Relaxed structures from a DFT study of Hf on Al's site in GaAl7N8 (Cm)

They can include metastable forms and reference structures, such as a clean host or a free molecule. Learned potentials proposed many of the starting structures, and made any amorphous part.

A periodic cell (Al27Ga4HfN32, charge -2, net moment 1 μB), relaxed in HSE06:
64
Lattice="-5.0094 -6.2314 -5.3961 5.0094 -6.2314 5.3961 -5.0098 -6.2314 5.3975" pbc="T T T"
Al -4.963 -7.807 -2.683
N -4.274 -9.32 -1.85
Al -2.398 -9.345 -1.788
N -4.406 -6.24 -1.791
Al -2.513 -6.241 -1.772
Al -2.468 -3.104 -1.759
N -1.797 -9.351 -0.004
Al -4.978 -6.282 0.005
N -1.963 -6.232 0.015
Ga -0.037 -6.183 0.024
N -1.893 -3.104 0.034
Al 0.011 -3.105 0.022
Ga -5.017 -9.466 0.051
Hf -7.166 -10.72 0.805
Al -2.357 -10.914 0.924
N 0.563 -10.913 0.946
N -4.304 -7.764 0.908
Al -2.43 -7.831 0.9
Al -2.505 -4.681 0.898
N 0.63 -1.59 0.92
N -4.198 -11.101 1.045
N 0.493 -7.678 1.03
N 0.603 -4.612 0.952
Al -5 -7.843 2.639
N -6.901 -13.98 2.687
Al -5.019 -13.992 2.657
N -1.862 -14.01 2.672
Al -4.922 -10.908 2.748
Al 0.033 -10.909 2.707
N -1.902 -7.825 2.719
N -1.916 -4.671 2.693
N -1.854 -10.907 2.764
Al -0.021 -7.767 2.763
Al 0.003 -4.628 2.776
N -6.826 -10.917 2.886
N -4.54 -15.595 3.407
Al -2.624 -15.54 3.474
N -4.385 -6.26 3.527
N -4.356 -12.495 3.612
Al -2.464 -12.484 3.619
Al -2.489 -9.358 3.619
N -4.382 -9.341 3.633
N 0.646 -9.341 3.575
Al -2.494 -6.264 3.563
N 0.626 -6.212 3.61
Al 2.514 -6.233 3.595
N -2.82 -15.318 5.233
N -1.837 -6.385 5.318
Al -4.755 -15.528 5.37
N -1.881 -12.441 5.422
N -1.938 -9.374 5.42
Ga 0.008 -9.363 5.41
N 3.109 -6.254 5.365
Ga -4.97 -6.229 5.384
Al 0.073 -6.223 5.388
Al -2.618 -13.916 6.323
N 0.622 -10.967 6.282
Al -2.516 -10.908 6.316
Al -2.498 -7.814 6.301
N 0.645 -7.775 6.29
Al 2.53 -7.766 6.293
Al -0.021 -10.95 8.045
N -1.906 -14.023 8.094
N -1.903 -10.939 8.085

A periodic cell (Al27Ga4HfN32, net moment 1 μB), relaxed in HSE06:
64
Lattice="-5.0094 -6.2314 -5.3961 5.0094 -6.2314 5.3961 -5.0098 -6.2314 5.3975" pbc="T T T"
Al -5.013 -7.78 -2.697
N -4.385 -9.348 -1.852
Al -2.486 -9.357 -1.808
Al -2.554 -6.251 -1.841
N -4.464 -6.232 -1.766
N -6.964 -9.236 -0.064
Ga -5.005 -9.307 -0.025
N -1.944 -9.346 -0.007
Al -0.038 -9.317 -0.021
N -1.979 -6.239 -0.013
Ga -0.03 -6.23 -0.008
N -1.904 -3.104 0.037
Al -0.004 -3.119 0.008
N -4.468 -10.94 0.922
Al -2.52 -10.893 0.908
N 0.498 -10.838 0.908
N -4.402 -7.753 0.934
Al -2.511 -7.793 0.887
N 0.604 -7.815 0.908
Al -2.503 -4.675 0.896
N 0.604 -4.647 0.914
N 0.581 -1.6 0.916
Hf -7.417 -11.034 0.98
N -6.878 -14.048 2.724
Al -4.995 -14.023 2.703
N -1.894 -14.005 2.693
N -1.937 -10.894 2.712
Al -0.036 -10.915 2.713
Al -5.006 -7.791 2.711
N -1.89 -7.815 2.662
Al 0.006 -7.8 2.684
N -1.901 -4.669 2.698
Al 0.002 -4.675 2.69
Al -4.922 -10.895 2.771
N -6.793 -10.868 2.904
Al -2.479 -6.264 3.528
N -4.413 -15.58 3.596
Al -2.519 -15.554 3.559
N -4.358 -12.48 3.574
Al -2.471 -12.467 3.618
N 0.62 -9.355 3.563
N -4.385 -9.319 3.621
Al -2.496 -9.327 3.616
N -4.381 -6.23 3.568
N 0.623 -6.237 3.556
Al 2.511 -6.228 3.573
Al 2.521 -9.311 3.66
N -1.786 -6.382 5.261
Al -0.011 -12.453 5.423
N -1.909 -12.431 5.42
N -1.964 -9.335 5.42
Ga -0.019 -9.347 5.411
Al 0.088 -6.285 5.351
N 3.021 -6.225 5.388
Ga 4.978 -6.241 5.403
Al -2.517 -13.974 6.296
Al -2.509 -10.891 6.308
N 0.615 -10.931 6.326
Al -2.531 -7.759 6.342
N 0.642 -7.774 6.325
Al 2.523 -7.787 6.314
N -1.898 -14.023 8.097
N -1.893 -10.911 8.097
Al 0.005 -10.901 8.102

A periodic cell (Al27Ga4HfN32, charge -1, net moment 2 μB), relaxed in HSE06:
64
Lattice="-5.0094 -6.2314 -5.3961 5.0094 -6.2314 5.3961 -5.0098 -6.2314 5.3975" pbc="T T T"
Al -5.002 -7.79 -2.688
Al -2.479 -9.351 -1.789
N -4.366 -9.329 -1.825
N -4.418 -6.234 -1.793
Al -2.474 -3.11 -1.756
Al -2.522 -6.266 -1.741
N -7.107 -9.036 -0.188
Ga -5.07 -9.406 0.028
N -1.884 -9.358 0
N -1.962 -6.254 0.045
Al -5.006 -6.245 0.008
Ga -0.022 -6.213 0.018
N -1.893 -3.104 0.034
Al 0.009 -3.108 0.024
Al -2.438 -10.928 0.921
N 0.616 -10.852 0.902
Hf -7.177 -10.81 0.856
N -4.384 -7.773 0.903
Al -2.502 -7.827 0.91
N 0.577 -7.787 0.939
Al -2.499 -4.676 0.908
N 0.622 -1.583 0.93
N -4.291 -11.073 1.01
N 0.596 -4.631 0.955
N -1.885 -13.976 2.642
N -6.906 -14.012 2.709
Al -5.007 -13.997 2.686
N -1.856 -10.897 2.725
Al 0.038 -10.898 2.691
Al -5.012 -7.834 2.668
N -1.889 -7.823 2.688
Al 0.004 -7.795 2.709
N -1.92 -4.665 2.709
Al -4.95 -10.895 2.755
Al -0.013 -4.656 2.759
N -6.844 -10.945 2.926
N -4.458 -15.575 3.547
Al -2.563 -15.511 3.486
N -4.383 -6.254 3.532
N -4.363 -12.481 3.604
Al -2.469 -12.458 3.605
Al -2.484 -9.353 3.61
N -4.379 -9.335 3.635
N 0.642 -9.345 3.57
Al -2.488 -6.272 3.563
N 0.626 -6.239 3.576
Al 2.518 -6.23 3.583
N -1.845 -6.428 5.316
Al -4.972 -15.558 5.382
N -1.896 -12.393 5.411
N -1.943 -9.377 5.41
Ga 0.002 -9.361 5.404
Al 0.052 -6.253 5.364
Ga -4.971 -6.223 5.382
N 3.101 -6.237 5.362
Al -2.55 -13.907 6.298
Al -2.518 -10.893 6.32
N 0.623 -10.948 6.311
Al -2.503 -7.839 6.311
N 0.634 -7.784 6.307
Al 2.52 -7.764 6.278
N -1.907 -14.025 8.089
N -1.896 -10.909 8.098
Al 0.001 -10.919 8.084

A periodic cell (Al27Ga4HfN32, charge -3), relaxed in HSE06:
64
Lattice="-5.0094 -6.2314 -5.3961 5.0094 -6.2314 5.3961 -5.0098 -6.2314 5.3975" pbc="T T T"
Al -4.965 -7.803 -2.683
N -4.249 -9.293 -1.868
Al -2.392 -9.34 -1.788
Al -2.514 -6.25 -1.769
N -4.408 -6.239 -1.793
Al -2.472 -3.109 -1.763
Al -4.978 -12.399 -0.032
N -1.784 -9.35 -0.005
Al -4.975 -6.274 0.002
N -1.948 -6.232 0.011
Ga -0.024 -6.177 0.027
N -1.9 -3.1 0.035
Al 0.005 -3.111 0.031
Ga -5.02 -9.491 0.088
Hf -7.126 -10.709 0.795
Al -2.338 -10.915 0.928
N 0.55 -10.917 0.941
Al -2.414 -7.826 0.897
N -4.265 -7.717 0.902
Al -2.508 -4.685 0.885
N 0.62 -1.595 0.923
N 0.506 -7.685 1.025
N 0.593 -4.61 0.979
N -4.159 -11.13 1.069
Al -5.011 -13.977 2.65
Al -5.024 -7.888 2.596
N -6.891 -13.98 2.686
N -1.869 -14.01 2.671
Al -4.95 -10.869 2.726
Al 0.044 -10.908 2.703
N -1.891 -7.833 2.718
N -1.942 -4.685 2.674
N -1.839 -10.908 2.773
Al -0.011 -7.763 2.76
Al -0.027 -4.612 2.846
N -6.846 -10.931 2.911
N -4.536 -15.591 3.396
Al -2.616 -15.554 3.471
N -4.398 -6.277 3.509
N -4.358 -12.479 3.61
Al -2.47 -12.479 3.619
Al -2.487 -9.361 3.623
N -4.374 -9.337 3.65
N 0.643 -9.339 3.575
Al -2.509 -6.277 3.563
N 0.633 -6.216 3.603
Al 2.511 -6.228 3.605
N -2.82 -15.326 5.223
N -1.871 -6.423 5.314
Al -4.746 -15.537 5.367
N -1.883 -12.447 5.426
N -1.945 -9.389 5.427
Ga 0.002 -9.345 5.41
N 3.121 -6.254 5.367
Ga -4.959 -6.236 5.372
Al -2.594 -13.939 6.329
N 0.618 -10.952 6.271
Al -2.528 -10.916 6.329
Al -2.509 -7.827 6.307
N 0.635 -7.752 6.277
Al 2.518 -7.756 6.287
Al -0.015 -10.955 8.04
N -1.925 -14.014 8.111
N -1.896 -10.939 8.09

A periodic cell (Al27Ga4HfN32, charge +1), relaxed in DD-RSH-CAM:
64
Lattice="-5.0094 -6.2314 -5.3961 5.0094 -6.2314 5.3961 -5.0098 -6.2314 5.3975" pbc="T T T"
Al -5.004 -7.781 -2.701
N -4.378 -9.341 -1.857
Al -2.487 -9.35 -1.817
N -4.416 -6.224 -1.795
Al -2.516 -6.261 -1.738
N -6.926 -9.22 -0.074
Ga -4.957 -9.301 -0.03
N -1.94 -9.345 -0.008
Al -0.045 -9.317 -0.016
N -1.95 -6.239 0.036
Ga -0.002 -6.229 0.01
N -1.898 -3.106 0.039
Al 0.006 -3.116 0.014
Hf -7.447 -10.913 0.912
N -4.468 -10.937 0.92
Al -2.526 -10.901 0.902
N 0.52 -10.871 0.92
Al -2.504 -7.796 0.912
N 0.617 -7.828 0.917
N -4.391 -7.745 0.928
Al -2.498 -4.669 0.919
N 0.612 -4.641 0.925
N 0.618 -1.579 0.918
N -6.911 -14.006 2.7
Al -5.007 -14.013 2.701
N -1.89 -13.996 2.685
N -1.932 -10.9 2.698
Al -0.045 -10.901 2.735
Al -5.008 -7.792 2.701
N -1.89 -7.82 2.684
Al 0.006 -7.8 2.694
N -1.903 -4.668 2.721
Al 0.002 -4.671 2.699
Al -4.953 -10.906 2.756
N -6.861 -10.907 2.859
Al -2.518 -15.538 3.536
Al -2.49 -6.27 3.537
N -4.42 -15.575 3.599
N -4.376 -12.474 3.574
Al -2.485 -12.461 3.604
N 0.627 -9.352 3.563
N -4.408 -9.334 3.612
Al -2.511 -9.346 3.6
N -4.386 -6.233 3.56
N 0.602 -6.236 3.576
Al 2.497 -6.225 3.576
Al 2.52 -9.314 3.662
N -1.858 -6.361 5.322
Al 0.006 -12.45 5.41
N -1.897 -12.435 5.398
N -1.949 -9.373 5.393
Ga -0.001 -9.357 5.406
Al 0.056 -6.278 5.369
Ga 4.958 -6.263 5.372
N 3.019 -6.229 5.385
Al -2.506 -13.952 6.301
Al -2.505 -10.907 6.304
N 0.623 -10.935 6.326
Al -2.502 -7.849 6.302
N 0.621 -7.771 6.324
Al 2.507 -7.786 6.309
N -1.902 -14.025 8.096
N -1.895 -10.907 8.095
Al 0.003 -10.905 8.096

A periodic cell (Al27Ga4HfN32, charge -1, net moment 2 μB), relaxed in DD-RSH-CAM:
64
Lattice="-5.0094 -6.2314 -5.3961 5.0094 -6.2314 5.3961 -5.0098 -6.2314 5.3975" pbc="T T T"
Al -5.001 -7.789 -2.689
Al -2.48 -9.351 -1.791
N -4.366 -9.328 -1.83
N -4.417 -6.233 -1.793
Al -2.472 -3.111 -1.755
Al -2.521 -6.265 -1.739
N -7.103 -9.036 -0.188
Ga -5.063 -9.401 0.025
N -1.89 -9.355 -0.001
N -1.962 -6.254 0.046
Al -5.005 -6.243 0.009
Ga -0.02 -6.214 0.018
N -1.893 -3.104 0.035
Al 0.01 -3.109 0.025
Al -2.438 -10.929 0.921
Hf -7.185 -10.81 0.855
N 0.602 -10.849 0.904
N -4.383 -7.769 0.906
Al -2.502 -7.824 0.911
N 0.579 -7.79 0.94
Al -2.5 -4.677 0.909
N 0.624 -1.585 0.929
N -4.29 -11.07 1.008
N 0.598 -4.63 0.955
N -1.884 -13.976 2.642
N -6.906 -14.012 2.708
Al -5.007 -13.997 2.686
N -1.859 -10.897 2.727
Al 0.034 -10.898 2.693
Al -5.011 -7.832 2.669
N -1.888 -7.824 2.688
Al 0.006 -7.796 2.707
N -1.92 -4.665 2.709
Al -4.949 -10.895 2.754
Al -0.013 -4.656 2.758
N -6.842 -10.947 2.928
N -4.457 -15.574 3.548
Al -2.561 -15.509 3.489
N -4.38 -6.253 3.532
N -4.362 -12.481 3.601
Al -2.47 -12.458 3.605
Al -2.485 -9.353 3.611
N -4.38 -9.336 3.635
N 0.643 -9.346 3.568
Al -2.486 -6.274 3.562
N 0.625 -6.24 3.576
Al 2.517 -6.23 3.583
N -1.844 -6.432 5.317
Al -4.977 -15.557 5.383
N -1.897 -12.394 5.411
N -1.944 -9.379 5.41
Ga 0.004 -9.36 5.404
Al 0.053 -6.252 5.364
Ga -4.974 -6.225 5.381
N 3.096 -6.239 5.362
Al -2.549 -13.909 6.296
Al -2.517 -10.893 6.319
N 0.624 -10.949 6.313
Al -2.502 -7.842 6.309
N 0.635 -7.781 6.309
Al 2.519 -7.764 6.28
N -1.907 -14.024 8.089
N -1.895 -10.909 8.099
Al 0.002 -10.919 8.085

A periodic cell (Al27Ga4HfN32, charge -2, net moment 1 μB), relaxed in DD-RSH-CAM:
64
Lattice="-5.0094 -6.2314 -5.3961 5.0094 -6.2314 5.3961 -5.0098 -6.2314 5.3975" pbc="T T T"
Al -4.963 -7.807 -2.684
N -4.272 -9.321 -1.856
Al -2.398 -9.345 -1.792
N -4.405 -6.241 -1.791
Al -2.511 -6.241 -1.769
Al -2.466 -3.105 -1.759
Ga -4.995 -9.462 0.049
N -1.806 -9.35 -0.004
Al -4.978 -6.281 0.007
N -1.963 -6.232 0.015
Ga -0.035 -6.184 0.024
N -1.893 -3.104 0.034
Al 0.012 -3.105 0.022
Hf -7.174 -10.72 0.804
Al -2.358 -10.917 0.925
N 0.552 -10.909 0.948
N -4.302 -7.759 0.912
Al -2.429 -7.827 0.902
Al -2.506 -4.681 0.898
N 0.631 -1.591 0.92
N -4.197 -11.1 1.044
N 0.494 -7.679 1.031
N 0.604 -4.611 0.952
Al -5 -7.841 2.641
N -6.9 -13.979 2.686
Al -5.018 -13.992 2.656
N -1.863 -14.011 2.673
Al -4.92 -10.908 2.748
Al 0.029 -10.909 2.709
N -1.899 -7.825 2.72
N -1.918 -4.671 2.692
N -1.856 -10.907 2.765
Al -0.019 -7.767 2.761
Al 0.003 -4.629 2.775
N -6.825 -10.918 2.889
N -4.541 -15.594 3.406
Al -2.627 -15.539 3.477
N -4.383 -6.258 3.527
N -4.356 -12.495 3.609
Al -2.465 -12.484 3.619
Al -2.488 -9.358 3.621
N -4.38 -9.341 3.633
N 0.647 -9.341 3.573
Al -2.492 -6.266 3.563
N 0.627 -6.212 3.61
Al 2.514 -6.233 3.594
N -2.828 -15.318 5.232
N -1.835 -6.389 5.317
Al -4.757 -15.527 5.37
N -1.883 -12.443 5.422
N -1.939 -9.376 5.42
Ga 0.011 -9.362 5.409
N 3.105 -6.255 5.365
Ga -4.973 -6.23 5.384
Al 0.076 -6.224 5.388
Al -2.62 -13.919 6.321
N 0.622 -10.968 6.283
Al -2.515 -10.909 6.316
Al -2.497 -7.817 6.3
N 0.646 -7.773 6.291
Al 2.53 -7.767 6.294
Al -0.02 -10.948 8.045
N -1.907 -14.022 8.094
N -1.901 -10.939 8.084

A periodic cell (Al27Ga4HfN32, charge -3), relaxed in DD-RSH-CAM:
64
Lattice="-5.0094 -6.2314 -5.3961 5.0094 -6.2314 5.3961 -5.0098 -6.2314 5.3975" pbc="T T T"
Al -4.963 -7.804 -2.684
N -4.247 -9.293 -1.871
Al -2.393 -9.34 -1.79
N -4.407 -6.239 -1.793
Al -2.512 -6.248 -1.769
Al -2.471 -3.108 -1.762
Al -4.974 -12.403 -0.033
N -1.791 -9.349 -0.005
Al -4.974 -6.272 0.004
N -1.948 -6.232 0.01
Ga -0.023 -6.178 0.027
N -1.899 -3.1 0.036
Al 0.008 -3.111 0.032
Ga -5.003 -9.487 0.086
Hf -7.131 -10.707 0.792
Al -2.343 -10.917 0.929
N 0.537 -10.915 0.944
Al -2.416 -7.822 0.898
N -4.265 -7.716 0.904
Al -2.509 -4.686 0.885
N 0.621 -1.596 0.922
N 0.506 -7.684 1.026
N 0.594 -4.611 0.977
N -4.163 -11.129 1.068
Al -5.011 -13.979 2.65
Al -5.024 -7.886 2.597
N -6.89 -13.98 2.685
N -1.869 -14.011 2.671
Al -4.949 -10.87 2.727
Al 0.04 -10.908 2.705
N -1.889 -7.833 2.717
N -1.943 -4.684 2.672
N -1.842 -10.908 2.774
Al -0.009 -7.764 2.757
Al -0.026 -4.612 2.845
N -6.844 -10.931 2.914
N -4.537 -15.591 3.395
Al -2.619 -15.553 3.474
N -4.396 -6.275 3.51
N -4.358 -12.48 3.608
Al -2.472 -12.48 3.619
Al -2.487 -9.36 3.624
N -4.373 -9.337 3.65
N 0.644 -9.34 3.574
Al -2.507 -6.279 3.562
N 0.633 -6.218 3.602
Al 2.511 -6.229 3.605
N -2.825 -15.327 5.223
N -1.867 -6.427 5.312
Al -4.744 -15.535 5.369
N -1.885 -12.448 5.427
N -1.946 -9.388 5.427
Ga 0.004 -9.345 5.41
N 3.118 -6.254 5.367
Ga -4.961 -6.236 5.373
Al -2.597 -13.942 6.326
N 0.618 -10.953 6.272
Al -2.527 -10.914 6.329
Al -2.509 -7.827 6.306
N 0.636 -7.752 6.279
Al 2.517 -7.756 6.287
Al -0.014 -10.954 8.04
N -1.926 -14.013 8.111
N -1.894 -10.939 8.089

A periodic cell (Al27Ga4HfN32, net moment 1 μB), relaxed in DD-RSH-CAM:
64
Lattice="-5.0094 -6.2314 -5.3961 5.0094 -6.2314 5.3961 -5.0098 -6.2314 5.3975" pbc="T T T"
Al -5.014 -7.783 -2.697
N -4.383 -9.347 -1.852
Al -2.486 -9.359 -1.807
Al -2.553 -6.252 -1.838
N -4.467 -6.233 -1.768
N -6.958 -9.228 -0.069
Ga -5 -9.309 -0.025
N -1.941 -9.347 -0.006
Al -0.034 -9.32 -0.018
N -1.978 -6.241 -0.01
Ga -0.027 -6.229 -0.008
N -1.905 -3.102 0.037
Al -0.002 -3.121 0.009
N -4.464 -10.94 0.923
Al -2.516 -10.896 0.909
N 0.496 -10.841 0.913
N -4.401 -7.752 0.933
Al -2.513 -7.793 0.889
N 0.604 -7.816 0.909
Al -2.506 -4.676 0.894
N 0.603 -4.646 0.916
N 0.578 -1.602 0.917
Hf -7.421 -11.016 0.973
N -6.876 -14.051 2.726
Al -4.994 -14.022 2.703
N -1.895 -14.004 2.692
N -1.937 -10.894 2.715
Al -0.037 -10.911 2.717
Al -5.004 -7.79 2.708
N -1.889 -7.815 2.662
Al 0.008 -7.801 2.684
N -1.9 -4.669 2.695
Al 0.002 -4.673 2.691
Al -4.923 -10.896 2.768
N -6.795 -10.868 2.901
Al -2.477 -6.264 3.529
N -4.415 -15.58 3.595
Al -2.519 -15.554 3.558
N -4.36 -12.478 3.572
Al -2.475 -12.466 3.617
N 0.623 -9.353 3.563
N -4.388 -9.321 3.619
Al -2.499 -9.327 3.617
N -4.379 -6.232 3.566
N 0.621 -6.237 3.558
Al 2.509 -6.227 3.574
Al 2.523 -9.311 3.658
N -1.788 -6.379 5.264
Al -0.009 -12.453 5.424
N -1.909 -12.431 5.419
N -1.964 -9.338 5.419
Ga -0.017 -9.346 5.411
Al 0.087 -6.283 5.353
N 3.02 -6.227 5.387
Ga 4.977 -6.244 5.4
Al -2.517 -13.973 6.296
Al -2.511 -10.891 6.308
N 0.614 -10.932 6.327
Al -2.533 -7.762 6.342
N 0.639 -7.772 6.325
Al 2.518 -7.786 6.315
N -1.897 -14.02 8.098
N -1.891 -10.912 8.097
Al 0.008 -10.905 8.101

A periodic cell (Al27Ga4HfN32, charge -1), relaxed in DD-RSH-CAM:
64
Lattice="-5.0094 -6.2314 -5.3961 5.0094 -6.2314 5.3961 -5.0098 -6.2314 5.3975" pbc="T T T"
Al -5.007 -7.816 -2.653
Al -2.513 -9.358 -1.766
N -4.427 -6.243 -1.785
Al -2.467 -3.099 -1.753
N -4.413 -9.353 -1.739
Al -2.535 -6.282 -1.725
N -7.219 -9.104 -0.22
N -1.864 -9.35 0.003
Al -5.006 -6.238 0.008
N -1.943 -6.247 0.043
N -1.881 -3.106 0.033
Ga -5.082 -9.394 0.267
Al -2.377 -10.947 0.904
Hf -7.277 -10.798 0.902
N 0.575 -10.846 0.933
Al -2.474 -7.812 0.914
N 0.577 -7.772 0.926
N -4.34 -7.707 0.922
Al -2.495 -4.681 0.901
N 0.645 -1.586 0.949
N -4.18 -11.172 0.956
N 0.608 -4.622 0.952
N -1.891 -13.976 2.64
Al -4.981 -10.839 2.635
N -6.923 -14.018 2.712
Al -5.02 -13.991 2.684
N -1.854 -10.893 2.73
Al 0.023 -10.902 2.724
Al -5.018 -7.845 2.659
N -1.875 -7.817 2.701
Al 0.015 -7.795 2.697
N -1.906 -4.665 2.698
Al 0.005 -4.648 2.747
N -6.904 -10.96 2.921
N -4.483 -15.577 3.52
Al -2.59 -15.517 3.451
Al -2.479 -6.259 3.544
N -4.37 -6.25 3.539
N -4.389 -12.448 3.565
Al -2.496 -12.448 3.585
Al -2.489 -9.352 3.605
N -4.376 -9.336 3.634
N 0.647 -9.343 3.568
N 0.62 -6.242 3.572
Al 2.518 -6.229 3.575
N -1.808 -6.332 5.327
N 3.14 -6.261 5.34
Al -4.954 -15.54 5.366
Ga -5.018 -12.425 5.387
N -1.903 -12.403 5.398
N -1.938 -9.355 5.405
Ga 0.007 -9.374 5.399
Al -4.985 -9.338 5.417
Al 0.123 -6.304 5.374
Ga -4.959 -6.245 5.382
Al -2.551 -13.928 6.273
Al -2.514 -10.886 6.311
N 0.623 -10.949 6.31
Al -2.484 -7.818 6.312
N 0.639 -7.819 6.31
Al 2.53 -7.764 6.276
N -1.919 -14.014 8.078
N -1.908 -10.905 8.095
Al -0.011 -10.923 8.078

A periodic cell (Al27Ga4HfN32, charge -3, net moment 2 μB), relaxed in DD-RSH-CAM:
64
Lattice="-5.0094 -6.2314 -5.3961 5.0094 -6.2314 5.3961 -5.0098 -6.2314 5.3975" pbc="T T T"
Al -4.976 -7.817 -2.674
N -4.3 -9.326 -1.83
Al -2.417 -9.34 -1.784
N -4.409 -6.26 -1.777
Al -2.523 -6.245 -1.749
N -1.73 -9.306 -0.04
Al -4.991 -6.285 0.01
N -1.967 -6.237 0.032
Ga -0.035 -6.182 0.009
Al -0.002 -3.124 0.006
Al -4.976 -12.331 0.083
Ga -4.946 -9.572 0.122
N -1.905 -3.092 0.054
Al -2.142 -10.898 0.917
N 0.48 -10.917 0.948
Hf -7.192 -10.821 0.856
N -4.323 -7.775 0.898
Al -2.441 -7.842 0.887
Al -2.515 -4.674 0.894
N 0.618 -1.623 0.931
N -3.924 -11.025 1.012
N 0.517 -7.673 1.03
N 0.594 -4.617 0.959
Al -5.035 -13.953 2.638
Al -4.97 -10.922 2.596
Al -5.016 -7.862 2.63
N -6.922 -13.983 2.683
N -1.872 -14.001 2.678
Al 0.067 -10.906 2.745
N -1.908 -7.84 2.691
N -1.926 -4.669 2.686
N -1.792 -10.905 2.806
Al -0.027 -7.746 2.768
Al -0.006 -4.637 2.791
N -6.925 -10.896 2.963
N -4.524 -15.571 3.394
Al -2.626 -15.536 3.479
N -4.4 -6.258 3.486
Al -2.517 -6.282 3.525
N -4.364 -12.469 3.593
Al -2.472 -12.462 3.611
N -4.4 -9.36 3.617
Al -2.505 -9.372 3.608
N 0.633 -9.312 3.585
N 0.61 -6.205 3.641
Al 2.499 -6.228 3.612
Al 2.518 -9.311 3.662
N -2.762 -15.358 5.247
N -1.945 -6.443 5.256
N 3.17 -6.28 5.345
Al -4.722 -15.513 5.36
N -1.894 -12.451 5.427
N -1.953 -9.391 5.42
Ga -0.005 -9.327 5.412
Ga -4.929 -6.27 5.359
Al -2.613 -13.937 6.324
N 0.608 -10.955 6.274
Al -2.526 -10.916 6.319
Al -2.518 -7.837 6.29
N 0.638 -7.738 6.285
Al 2.521 -7.741 6.294
Al -0.028 -10.932 8.04
N -1.918 -14.016 8.096
N -1.911 -10.93 8.088
